Relaxed structures: Fm-3m Pd(100) on Fd-3m Ti2C(100)

5 cells of Pd(100) on 1 of Ti2C(100), with [031] along [011]; the film is strained by −1.2% and −1.2% in the plane and +1.9% along its normal. The learned potential PET-MAD placed the film on the substrate, for up to three pairs of terminations. DFT then relaxed up to 6 Å on each side of the interface, with the rest of the substrate held and the rest of the film rigid, and the same atoms of each slab alone.

The interface (C12Pd30Ti24), relaxed in r2SCAN+rVV10:
66
Lattice="6.0895 0 0 0 6.0895 0 0 0 35.84" pbc="T T F"
C 1.515 0 6.571
C 4.572 6.088 6.573
Ti 3.043 1.426 6.724
Ti 3.044 4.661 6.722
Ti 6.089 1.419 6.802
Ti 0.002 4.67 6.795
Ti 4.506 0 8.783
C 3.044 1.513 8.782
Ti 1.597 3.045 8.792
Ti 4.488 3.047 8.792
C 3.044 4.576 8.781
Ti 1.582 6.088 8.784
Ti 0 1.595 10.942
Ti 3.044 1.598 10.87
C 1.52 3.044 10.895
C 4.57 3.044 10.894
Ti 0.001 4.496 10.941
Ti 3.045 4.496 10.872
C 0.001 1.524 13.038
Ti 1.448 3.046 12.993
Ti 4.647 3.051 12.992
C 0.004 4.575 13.036
Ti 1.452 0.005 13.083
Ti 4.644 0.007 13.083
Ti 0.004 1.459 15.133
Ti 0.001 4.643 15.13
C 1.53 0.001 15.187
C 4.567 0.016 15.187
Ti 3.04 1.447 15.235
Ti 3.063 4.661 15.212
Ti 4.508 0.064 17.32
C 3.052 1.559 17.322
Ti 1.613 3.028 17.339
C 3.07 4.534 17.267
Ti 1.565 6.017 17.314
Ti 4.565 3.086 17.363
Pd 3.454 4.766 19.336
Pd 2.295 1.275 19.354
Pd 5.971 6.054 19.378
Pd 0.925 3.66 19.482
Pd 4.747 2.307 19.562
Pd 1.679 5.449 21.435
Pd 4.071 0.531 21.454
Pd 0.475 1.761 21.45
Pd 2.868 3.018 21.463
Pd 5.284 4.251 21.459
Pd 2.267 1.182 23.45
Pd 4.709 2.388 23.428
Pd 1.041 3.618 23.435
Pd 5.926 6.05 23.446
Pd 3.483 4.829 23.463
Pd 4.094 0.569 25.423
Pd 0.441 1.787 25.423
Pd 2.876 3.005 25.423
Pd 5.312 4.223 25.423
Pd 1.658 5.441 25.423
Pd 2.263 1.172 27.395
Pd 4.699 2.39 27.395
Pd 1.045 3.608 27.395
Pd 3.481 4.826 27.395
Pd 5.917 6.044 27.395
Pd 4.088 0.564 29.355
Pd 0.434 1.782 29.355
Pd 2.87 2.999 29.355
Pd 5.306 4.217 29.355
Pd 1.652 5.435 29.355

The strained slab of Fm-3m Pd(100) alone (Pd30), relaxed in r2SCAN+rVV10:
30
Lattice="6.0895 0 0 0 6.0895 0 0 0 23.04" pbc="T T F"
Pd 2.282 1.201 6.608
Pd 4.719 2.418 6.606
Pd 1.064 3.637 6.607
Pd 3.5 4.854 6.608
Pd 5.935 6.072 6.608
Pd 4.109 0.592 8.565
Pd 0.456 1.809 8.566
Pd 2.891 3.027 8.564
Pd 5.327 4.244 8.565
Pd 1.673 5.463 8.565
Pd 2.283 1.2 10.535
Pd 4.718 2.418 10.535
Pd 1.065 3.636 10.536
Pd 3.5 4.854 10.535
Pd 5.936 6.072 10.535
Pd 4.109 0.59 12.501
Pd 0.456 1.808 12.501
Pd 2.892 3.026 12.501
Pd 5.327 4.244 12.501
Pd 1.674 5.462 12.501
Pd 2.278 1.193 14.473
Pd 4.714 2.411 14.473
Pd 1.06 3.629 14.473
Pd 3.496 4.847 14.473
Pd 5.932 6.065 14.473
Pd 4.104 0.585 16.433
Pd 0.45 1.803 16.433
Pd 2.886 3.021 16.433
Pd 5.321 4.239 16.433
Pd 1.668 5.456 16.433
